Relaxed structures from a DFT study of interstitial C in a stack of amorphous Al2O3 between Mo(110) electrodes

They can include metastable forms and reference structures, such as a clean host or a free molecule. Learned potentials proposed many of the starting structures, and made any amorphous part.

A periodic cell (Al66CMo80O99), relaxed in r2SCAN:
246
Lattice="10.3305 0 0 -0.961 10.8722 0 0.2817 -0.5914 27.2371" pbc="T T T"
Mo 1.241 0.748 0.025
Mo 8.72 4.206 0.024
Mo 3.178 8.222 0
Mo 5.442 10.565 0.04
Mo 8.91 1.432 0.061
Mo 3.618 2.831 0.067
Mo 6.077 4.975 0.098
Mo 0.802 6.161 0.05
Mo 8.525 6.87 0.056
Mo 6.994 8.656 2.129
Mo 4.346 9.348 2.145
Mo 1.741 9.979 2.144
Mo 7.752 0.514 2.186
Mo 5.077 1.196 2.176
Mo 2.457 1.832 2.156
Mo -0.162 2.524 2.194
Mo 7.495 3.186 2.204
Mo 4.858 3.905 2.169
Mo 2.234 4.544 2.181
Mo -0.379 5.185 2.185
Mo 7.273 5.951 2.2
Mo 4.595 6.612 2.196
Mo 1.97 7.24 2.174
Mo -0.659 7.937 2.186
Mo -0.893 10.662 2.188
Mo 3.892 0.154 4.392
Mo 1.27 0.794 4.414
Mo 8.941 1.488 4.425
Mo 6.299 2.195 4.408
Mo 3.648 2.858 4.418
Mo 1.03 3.504 4.391
Mo 8.709 4.213 4.42
Mo 6.046 4.898 4.41
Mo 3.419 5.566 4.407
Mo 0.786 6.24 4.393
Mo 8.452 6.942 4.369
Mo 5.803 7.628 4.401
Mo 3.17 8.303 4.416
Mo 0.548 8.971 4.399
Mo 8.213 9.662 4.415
Mo 5.56 10.343 4.393
Mo 5.118 1.145 6.625
Mo -0.161 2.51 6.635
Mo -0.399 5.206 6.585
Mo 7.225 5.891 6.595
Mo 4.614 6.647 6.644
Mo 1.977 7.272 6.641
Mo 9.672 7.943 6.601
Mo 6.98 8.703 6.595
Mo 4.372 9.338 6.623
Mo 9.425 10.681 6.629
Mo 7.755 0.501 6.657
Mo 2.471 1.846 6.667
Mo 7.53 3.199 6.655
Mo 4.866 3.882 6.702
Mo 2.236 4.583 6.657
Mo 1.737 9.981 6.652
Mo 8.352 6.985 8.552
Mo 3.88 0.117 8.805
Mo 9.145 1.503 8.801
Mo 3.717 2.798 8.82
Mo 8.812 4.231 8.85
Mo 3.299 5.495 8.815
Mo 5.753 7.578 8.756
Mo 0.481 8.988 8.781
Mo 1.331 0.748 8.914
Mo 6.288 2.167 8.926
Mo 1.003 3.533 8.869
Mo 5.937 4.955 8.903
Mo 0.655 6.286 8.913
Mo 3.098 8.198 8.887
Mo 5.641 10.448 8.894
Mo 8.212 9.602 8.961
O 7.191 3.768 10.004
O 9.249 6.031 10.112
O 2.691 4.016 10.243
C 1.546 7.588 10.207
O 9.828 3.072 10.292
O 4.551 7.828 10.704
O 4.005 -0.209 11.005
Al 7.865 0.531 11.043
O 1.187 0.977 11.035
Al 4.989 1.412 11.14
Al 8.508 7.5 11.066
Al -0.811 10.37 11.148
O 5.498 4.952 11.237
Al 4.482 9.558 11.19
Al 5.414 6.612 11.62
Al 6.942 3.997 11.775
O 3.467 1.972 11.901
O 8.006 2.181 11.904
Al 2.612 3.463 11.917
Al 2.561 0.336 11.988
O 7.078 7.12 12.051
Al 0.936 7.969 12.08
Al 9.597 3.193 12.204
O 0.546 9.688 12.169
O 9.103 -0.156 12.28
O 8.543 4.681 12.257
O 9.635 7.294 12.482
O 0.981 3.645 12.576
O 5.884 1.044 12.733
O 4.055 9.443 12.946
O 4.96 6.938 13.328
O 6.308 3.493 13.397
O 3.282 4.148 13.426
Al 9.028 5.87 13.441
Al 7.414 2.059 13.623
O 1.922 7.582 13.57
O 3.007 0.237 13.755
Al 6.669 7.353 13.797
Al 4.813 0.203 13.855
Al 3.66 8.016 13.851
O 9.065 2.831 14.022
Al 7.946 10.333 13.983
Al 1.61 4.308 14.231
O 7.04 8.919 14.242
Al 4.793 3.709 14.29
O 0.174 5.546 14.332
O 7.666 6.117 14.584
O 7.76 0.664 14.698
O 10.455 -0.311 14.909
Al 1.911 -0.133 15.087
O 4.606 2.175 15.148
Al 1.213 6.797 15.068
O 1.046 3.094 15.317
O 5.207 5.09 15.352
O 2.418 5.559 15.408
O 4.406 10.419 15.358
O 3.849 7.852 15.602
Al 9.581 3.24 15.706
O 1.693 9.335 15.885
Al 3.954 6.12 16.047
Al 6.947 -0.117 16.135
Al 6.85 5.328 16.162
O 2.088 1.119 16.306
O 7.92 3.818 16.264
Al 9.883 -0.054 16.604
Al 3.761 1.614 16.576
Al 3.536 9.441 16.644
O 0.474 7.075 16.672
O 7.474 9.864 16.701
O 9.759 1.717 16.895
Al 1.396 2.692 17.109
O 6.728 6.848 17.108
O 6.814 1.225 17.304
O 0.221 4.135 17.265
Al 0.865 8.66 17.392
O 4.269 0.268 17.555
O 5.216 9.516 17.562
O -0.271 10.002 17.599
O 3.173 2.899 17.694
Al 6.996 2.948 17.651
O 6.008 4.375 17.705
O 4.041 6.198 17.746
Al 6.733 8.5 17.654
Al 0.425 5.72 17.909
O 2.625 8.661 18.095
Al 5.73 0.308 18.642
Al 9.536 1.918 18.683
O 8.291 3.146 18.927
Al 5.338 5.555 18.851
O 1.752 6.183 19.001
Al 3.266 7.187 19.004
O 0.869 2.324 19.071
O 9.385 0.266 19.206
O 9.555 5.942 19.177
O 0.371 8.426 19.196
O 5.571 2.15 19.261
Al 3.998 2.961 19.266
O 7.363 8.559 19.327
Al -0.547 9.939 19.45
Al 2.208 9.643 19.646
Al 8.402 4.76 19.691
O 3.995 4.618 19.85
O 4.96 7.176 19.756
O 3.763 10.293 19.947
O 1.892 -0.071 20.045
O 6.936 0.279 20.059
O 6.735 5.289 20.07
Al 0.805 7.021 20.306
Al 7.408 10.133 20.385
Al 1.591 1.609 20.516
Al 6.457 7.619 20.642
O 2.366 8.152 20.593
O 3.255 2.132 20.683
Al 6.519 1.871 20.892
O 9.047 9.83 21.162
O 9.119 4.58 21.352
Al 3.232 5.035 21.413
Al 4.744 10.081 21.398
O 8.117 2.023 21.511
O 6.29 9.176 21.48
O 5.653 3.302 21.629
O -0.349 7.457 21.628
O 1.913 6.131 21.681
Al 6.179 4.99 21.922
O 0.58 2.041 21.963
O 7.287 6.624 21.989
Al 9.352 2.982 22.117
O 4.611 5.862 22.144
O 5.41 0.859 22.159
Al 4.203 2.434 22.248
Al 8.997 6.148 22.163
Al 2.639 7.719 22.364
O 3.898 8.97 22.505
O 2.941 3.742 22.575
Al -0.456 9.065 22.588
O 1.375 -0.28 23.436
O 1.219 8.308 23.494
O 8.394 8.88 23.649
Al 0.678 1.32 23.66
O 9.264 3.496 23.8
O 6.16 4.732 23.775
O 8.93 6.153 23.906
O 4.377 2.18 24.02
Al 4.775 5.986 23.958
O 5.841 7.419 24.024
O 5.749 10.24 23.986
Al 5.489 0.719 24.071
O 9.292 0.952 24.061
O 3.316 7.141 24.075
Al 7.588 7.322 24.137
Al 4.61 8.786 24.197
Al 7.481 10.285 24.24
Al 2.371 3.941 24.267
O 1.161 5.298 24.446
O 6.717 1.971 24.713
O 1.473 2.49 24.716
Al 1.507 9.817 24.708
O 3.306 10.259 24.699
Al 5.47 3.425 24.857
O 3.896 4.667 24.911
Al 9.741 4.876 24.91
Al 1.663 7.019 24.878
Al 8.461 2.361 24.968
O 7.734 7.446 25.943
O 4.921 8.477 26.023
O 7.494 10.169 25.999
Mo 1.259 2.821 27.048
Mo 4.133 -0.337 27.073
Mo 3.734 5.008 27.119
Mo 0.852 8.401 27.141
Mo 6.544 1.722 27.159
Mo 6.081 7.058 27.2
Mo 8.584 8.965 27.218

A periodic cell (Al66CMo80O99), relaxed in r2SCAN:
246
Lattice="10.3305 0 0 -0.961 10.8722 0 0.2817 -0.5914 27.2371" pbc="T T T"
Mo 1.27 0.747 0.027
Mo 8.75 4.202 0.032
Mo 3.204 8.219 0.015
Mo 8.323 9.549 0.001
Mo 8.948 1.432 0.062
Mo 3.657 2.82 0.069
Mo 6.103 4.974 0.103
Mo 0.828 6.169 0.052
Mo 8.563 6.866 0.065
Mo 5.472 10.558 0.051
Mo 7.034 8.651 2.136
Mo 7.783 0.507 2.198
Mo 5.113 1.192 2.187
Mo 2.49 1.832 2.162
Mo -0.132 2.515 2.204
Mo 7.532 3.185 2.202
Mo 4.892 3.907 2.186
Mo 2.265 4.542 2.17
Mo -0.345 5.184 2.201
Mo 7.307 5.952 2.216
Mo 4.638 6.606 2.209
Mo 2.009 7.235 2.187
Mo -0.624 7.931 2.207
Mo 4.383 9.337 2.16
Mo 1.773 9.98 2.154
Mo -0.852 10.653 2.203
Mo 3.928 0.145 4.403
Mo 1.302 0.788 4.428
Mo 8.984 1.496 4.422
Mo 6.339 2.187 4.42
Mo 3.682 2.858 4.414
Mo 1.067 3.499 4.4
Mo 8.736 4.217 4.435
Mo 6.097 4.889 4.425
Mo 3.459 5.567 4.434
Mo 0.818 6.238 4.41
Mo 8.486 6.941 4.394
Mo 5.843 7.625 4.428
Mo 3.205 8.302 4.419
Mo 0.586 8.951 4.424
Mo 8.251 9.655 4.434
Mo 5.621 10.328 4.403
Mo 5.143 1.154 6.602
Mo -0.123 2.521 6.642
Mo -0.359 5.199 6.577
Mo 4.665 6.609 6.634
Mo 4.393 9.284 6.65
Mo -0.846 10.67 6.637
Mo 7.798 0.483 6.678
Mo 2.504 1.852 6.679
Mo 7.571 3.216 6.66
Mo 4.919 3.871 6.698
Mo 2.269 4.576 6.651
Mo 7.276 5.915 6.662
Mo 2.007 7.263 6.67
Mo -0.612 7.954 6.66
Mo 7.039 8.657 6.666
Mo 1.774 9.974 6.669
Mo 3.386 5.501 8.749
Mo 8.553 6.846 8.685
Mo 3.934 0.103 8.8
Mo 9.163 1.466 8.814
Mo 3.737 2.779 8.81
Mo 3.196 8.159 8.841
Mo 0.505 8.995 8.831
Mo 5.6 10.441 8.805
Mo 1.376 0.727 8.9
Mo 6.295 2.143 8.93
Mo 0.98 3.625 8.883
Mo 8.795 4.244 8.863
Mo 5.983 4.955 8.924
Mo 0.703 6.271 8.923
Mo 5.894 7.684 8.877
Mo 8.231 9.65 9.015
O 7.205 3.732 10.01
O 2.709 4.012 10.235
O 9.811 3.062 10.283
O 1.193 7.625 10.432
C 6.411 9.335 10.419
O 4.13 7.644 10.823
O 1.274 1.047 11.022
O 3.142 10.604 11.011
Al 7.882 0.526 11.057
Al 5.041 1.377 11.134
Al 7.946 7.928 11.099
Al -0.794 10.503 11.145
O 5.428 4.87 11.209
Al 4.509 9.369 11.236
Al 5.19 6.503 11.66
Al 6.909 3.984 11.764
O 3.536 1.948 11.909
O 8.001 2.189 11.909
Al 2.601 3.405 11.892
Al 2.626 0.317 11.963
O 6.857 6.985 12.134
Al 0.667 8.007 12.091
O 0.529 9.739 12.129
Al 9.561 3.221 12.195
O 8.511 4.714 12.179
O 9.149 -0.087 12.318
O 9.335 7.438 12.408
O 0.957 3.64 12.538
O 5.953 0.954 12.709
O 4.042 9.394 12.982
O 6.276 3.461 13.384
O 3.237 4.109 13.413
Al 8.854 5.958 13.362
O 4.762 6.849 13.379
O 1.741 7.615 13.524
Al 7.415 2.043 13.625
O 3.02 0.208 13.74
Al 4.833 0.17 13.85
Al 6.473 7.321 13.844
Al 3.493 7.993 13.836
O 9.025 2.87 14.018
Al 7.928 10.303 13.988
Al 1.54 4.321 14.172
O 0.041 5.594 14.225
O 6.988 8.891 14.165
Al 4.751 3.673 14.27
O 7.54 6.116 14.614
O 7.771 0.651 14.716
O 9.48 10.529 14.912
Al 1.067 6.796 15.027
Al 1.897 -0.126 15.068
O 4.602 2.131 15.119
O 0.996 3.133 15.298
O 2.318 5.596 15.321
O 5.127 5.051 15.355
O 4.41 10.406 15.363
O 3.776 7.853 15.58
Al 9.534 3.249 15.708
O 1.674 9.353 15.881
Al 3.861 6.111 15.995
Al 6.942 -0.143 16.14
Al 6.774 5.269 16.169
O 2.072 1.147 16.265
O 7.872 3.794 16.286
Al 9.857 -0.067 16.605
Al 3.746 1.612 16.56
Al 3.515 9.437 16.633
O 0.416 7.089 16.662
O 7.465 9.799 16.678
O 9.742 1.714 16.885
Al 1.377 2.708 17.086
O 6.625 6.756 17.235
O 6.828 1.187 17.315
O 0.191 4.148 17.262
Al 0.85 8.671 17.385
O 4.258 0.27 17.544
O 5.2 9.495 17.559
O -0.274 10.022 17.599
O 3.165 2.91 17.668
Al 6.946 2.909 17.698
O 5.93 4.317 17.692
O 3.983 6.198 17.693
Al 6.699 8.469 17.677
Al 0.397 5.733 17.907
O 2.607 8.665 18.087
Al 5.719 0.295 18.635
Al 9.525 1.922 18.676
Al 5.385 5.651 18.734
O 8.274 3.15 18.938
O 1.729 6.196 18.99
Al 3.251 7.179 18.978
O 0.861 2.332 19.052
O 9.371 0.265 19.194
O 5.597 2.16 19.23
Al 4.035 3.025 19.222
O 9.542 5.96 19.18
O 0.367 8.445 19.197
O 7.373 8.548 19.322
Al -0.544 9.963 19.45
Al 2.198 9.646 19.64
Al 8.393 4.776 19.683
O 4.951 7.22 19.695
O 4.009 4.673 19.819
O 3.753 10.3 19.941
O 1.897 -0.049 20.04
O 6.738 5.368 20.023
O 6.931 0.266 20.053
Al 0.806 7.037 20.307
Al 7.408 10.119 20.381
Al 1.617 1.641 20.492
O 3.283 2.175 20.642
Al 6.456 7.591 20.623
O 2.36 8.162 20.593
Al 6.542 1.866 20.88
O 9.05 9.837 21.16
O 9.097 4.578 21.347
Al 3.253 5.056 21.385
Al 4.75 10.077 21.383
O 8.14 1.996 21.509
O 6.287 9.154 21.464
O 5.686 3.317 21.589
O -0.346 7.46 21.633
O 1.924 6.138 21.674
Al 6.189 5.007 21.903
O 0.603 2.057 21.951
O 7.293 6.618 21.991
O 5.427 0.867 22.142
Al 9.361 2.979 22.11
O 4.629 5.89 22.125
Al 4.229 2.453 22.221
Al 9.001 6.148 22.163
Al 2.647 7.726 22.361
O 3.906 8.978 22.505
O 2.975 3.764 22.557
Al -0.448 9.072 22.587
O 1.392 -0.275 23.43
O 1.232 8.312 23.496
Al 0.702 1.33 23.65
O 8.408 8.882 23.652
O 9.283 3.497 23.796
O 6.162 4.731 23.755
Al 4.789 5.99 23.946
O 8.943 6.152 23.908
O 4.403 2.193 23.996
O 5.859 7.421 24.034
O 5.77 10.245 23.983
Al 5.509 0.727 24.056
O 9.317 0.956 24.064
O 3.332 7.145 24.071
Al 7.606 7.325 24.15
Al 2.393 3.951 24.247
Al 4.627 8.793 24.198
Al 7.502 10.291 24.247
O 1.181 5.304 24.448
O 6.738 1.974 24.711
O 1.502 2.5 24.702
Al 1.527 9.828 24.706
O 3.328 10.268 24.697
Al 5.488 3.429 24.852
O 3.91 4.674 24.91
Al 9.762 4.877 24.909
Al 1.682 7.027 24.878
Al 8.482 2.363 24.969
O 7.763 7.442 25.955
O 4.939 8.479 26.03
O 7.522 10.165 26.008
Mo 4.165 -0.343 27.086
Mo 1.296 2.82 27.058
Mo 3.764 5 27.121
Mo 0.885 8.4 27.147
Mo 6.574 1.717 27.171
Mo 6.101 7.051 27.206

A periodic cell (Al66CMo80O99), relaxed in r2SCAN:
246
Lattice="10.3305 0 0 -0.961 10.8722 0 0.2817 -0.5914 27.2371" pbc="T T T"
Mo 1.227 0.739 0.014
Mo 8.714 4.198 0.016
Mo 0.793 6.167 0.042
Mo 8.518 6.863 0.05
Mo 5.443 10.56 0.035
Mo 8.912 1.428 0.052
Mo 3.615 2.829 0.059
Mo 6.073 4.973 0.086
Mo 2.447 1.816 2.148
Mo 6.988 8.644 2.12
Mo 4.34 9.325 2.146
Mo 1.731 9.969 2.128
Mo 7.737 0.495 2.183
Mo 5.07 1.172 2.172
Mo -0.178 2.512 2.184
Mo 7.482 3.173 2.191
Mo 4.846 3.883 2.154
Mo 2.215 4.532 2.167
Mo -0.398 5.18 2.182
Mo 7.263 5.937 2.198
Mo 4.589 6.594 2.186
Mo 1.951 7.229 2.163
Mo -0.675 7.926 2.193
Mo -0.9 10.647 2.187
Mo 3.883 0.127 4.391
Mo 1.262 0.787 4.39
Mo 8.921 1.475 4.417
Mo 6.281 2.164 4.392
Mo 3.638 2.833 4.396
Mo 1 3.491 4.372
Mo 8.678 4.204 4.417
Mo 6.046 4.873 4.407
Mo 3.391 5.534 4.378
Mo 0.753 6.23 4.383
Mo 8.423 6.939 4.377
Mo 5.785 7.606 4.39
Mo 3.148 8.291 4.39
Mo 0.533 8.941 4.4
Mo 8.198 9.644 4.408
Mo 5.569 10.303 4.398
Mo 4.558 6.573 6.54
Mo 7.745 0.496 6.642
Mo 5.122 1.093 6.62
Mo 10.155 2.516 6.632
Mo 7.511 3.196 6.637
Mo 2.193 4.551 6.599
Mo 9.882 5.222 6.573
Mo 7.175 5.885 6.628
Mo 1.923 7.242 6.627
Mo 9.661 7.952 6.617
Mo 4.338 9.274 6.631
Mo 1.729 9.954 6.645
Mo -0.889 10.686 6.589
Mo 2.457 1.821 6.651
Mo 4.851 3.819 6.662
Mo 6.96 8.639 6.662
Mo 3.263 5.381 8.725
Mo 8.415 6.968 8.689
Mo 5.452 7.381 8.742
Mo 3.873 0.07 8.803
Mo 9.094 1.532 8.793
Mo 3.702 2.74 8.784
Mo 0.935 3.684 8.846
Mo 8.726 4.274 8.803
Mo 3.013 8.091 8.833
Mo 0.482 8.997 8.824
Mo 8.438 9.879 8.827
Mo 1.388 0.765 8.914
Mo 6.261 2.065 8.938
Mo 5.936 4.828 8.851
Mo 0.605 6.308 8.936
Mo 5.649 10.309 8.934
C 6.994 8.564 9.045
O 7.184 3.661 9.992
O 9.777 3.083 10.234
O 2.67 3.974 10.228
O 1.306 7.719 10.438
O 4.344 7.615 10.745
O 2.941 10.592 11.021
O 1.143 1.029 11.11
Al 4.894 1.349 11.057
Al 4.341 9.404 11.078
Al 8.527 6.521 11.18
Al 9.434 10.453 11.163
Al 7.552 0.576 11.274
O 5.445 4.846 11.256
Al 5.372 6.511 11.641
Al 6.838 3.84 11.725
Al 2.617 3.442 11.904
Al 2.506 0.311 12.012
O 3.465 1.938 11.957
Al 9.64 3.28 12.01
O 8.476 4.791 12.042
O 7.032 7.048 12.014
O 8.091 2.251 12.075
Al 0.752 7.944 12.136
O 0.393 9.67 12.219
O 8.976 -0.172 12.257
O 5.961 0.854 12.525
O 9.656 6.954 12.525
O 0.964 3.7 12.559
O 4.046 9.313 12.877
O 6.294 3.452 13.418
O 3.271 4.143 13.423
O 4.976 6.864 13.36
O 1.878 7.551 13.538
Al 4.889 0.044 13.707
O 3.067 0.16 13.74
Al 9.024 5.487 13.655
Al 7.619 2.331 13.832
Al 6.721 7.326 13.753
Al 3.642 7.918 13.813
Al 7.952 10.328 13.971
O 9.041 3.432 14.085
O 7.049 8.91 14.234
Al 4.778 3.736 14.315
Al 1.641 4.313 14.268
O 0.211 5.505 14.503
O 7.641 6.047 14.606
O 7.881 0.804 14.701
O 10.477 -0.273 14.879
Al 1.946 -0.144 15.069
Al 1.238 6.819 15.101
O 4.622 2.257 15.209
O 1.06 3.09 15.341
O 4.481 10.446 15.283
O 5.212 5.1 15.379
O 2.468 5.588 15.41
O 3.847 7.873 15.575
Al 9.646 3.431 15.847
O 1.707 9.322 15.87
Al 6.983 -0.054 16.111
Al 3.987 6.155 16.066
Al 6.828 5.338 16.213
O 2.107 1.104 16.294
O 7.908 3.822 16.338
Al 9.922 -0.001 16.585
Al 3.771 1.63 16.568
Al 3.576 9.462 16.603
O 0.496 7.101 16.699
O 7.504 9.918 16.661
O 9.808 1.772 16.915
Al 1.404 2.659 17.136
O 6.752 6.89 17.092
O 6.848 1.246 17.305
O 0.255 4.183 17.288
Al 0.89 8.69 17.398
O 4.313 0.274 17.508
O 5.246 9.542 17.527
Al 6.768 8.54 17.627
O -0.26 10.022 17.589
O 3.164 2.883 17.717
Al 6.943 2.957 17.739
O 5.996 4.419 17.732
O 4.058 6.248 17.763
Al 0.444 5.769 17.941
O 2.648 8.698 18.088
Al 5.757 0.31 18.619
Al 9.534 1.938 18.706
Al 5.327 5.581 18.89
O 8.297 3.17 18.951
O 1.772 6.215 19.02
Al 3.279 7.234 19.019
O 0.872 2.347 19.085
O 9.396 0.282 19.195
O 5.605 2.196 19.221
O 9.557 5.967 19.185
O 0.391 8.452 19.197
Al 4.008 2.979 19.271
O 7.373 8.593 19.313
Al -0.536 9.959 19.447
Al 2.222 9.671 19.644
Al 8.409 4.785 19.708
O 4.97 7.203 19.78
O 3.99 4.635 19.854
O 3.781 10.322 19.932
O 1.905 -0.044 20.03
O 6.951 0.311 20.036
O 6.739 5.3 20.08
Al 0.827 7.054 20.325
Al 7.422 10.165 20.381
Al 1.605 1.629 20.525
Al 6.477 7.653 20.642
O 2.384 8.183 20.594
O 3.279 2.136 20.679
Al 6.535 1.885 20.898
O 9.061 9.853 21.156
O 9.132 4.599 21.36
Al 3.232 5.054 21.422
Al 4.751 10.099 21.398
O 8.139 2.031 21.5
O 6.306 9.212 21.471
O 5.662 3.316 21.616
O -0.344 7.48 21.626
O 1.921 6.16 21.682
Al 6.185 5.008 21.928
O 0.591 2.056 21.965
O 7.298 6.648 21.98
O 5.428 0.875 22.15
Al 9.364 2.997 22.123
O 4.615 5.871 22.147
Al 9.008 6.17 22.166
Al 4.214 2.45 22.25
Al 2.649 7.741 22.373
O 3.914 8.981 22.496
O 2.94 3.75 22.567
Al -0.447 9.086 22.592
O 1.383 -0.269 23.429
O 1.226 8.324 23.485
O 8.399 8.891 23.642
Al 0.683 1.328 23.665
O 9.265 3.506 23.801
O 6.166 4.742 23.769
O 8.933 6.165 23.905
O 4.382 2.188 24.014
Al 4.781 5.997 23.963
O 5.846 7.432 24.013
O 5.753 10.249 23.98
Al 5.493 0.726 24.078
O 9.294 0.96 24.05
O 3.321 7.155 24.071
Al 7.593 7.335 24.139
Al 4.612 8.798 24.199
Al 7.484 10.294 24.238
Al 2.369 3.953 24.266
O 1.16 5.31 24.43
O 6.722 1.979 24.698
O 1.477 2.5 24.711
Al 1.511 9.83 24.717
O 3.312 10.261 24.685
Al 5.476 3.433 24.86
O 3.896 4.675 24.898
Al 9.744 4.887 24.912
Al 1.663 7.03 24.877
Al 8.462 2.366 24.966
O 7.731 7.445 25.939
O 4.916 8.473 26.019
O 7.491 10.165 25.994
Mo 4.128 -0.35 27.088
Mo 1.252 2.821 27.054
Mo 3.727 4.998 27.111
Mo 0.847 8.393 27.128
Mo 6.542 1.711 27.154
Mo 6.07 7.046 27.193
Mo 3.451 7.628 27.233
Mo 8.566 8.952 27.222
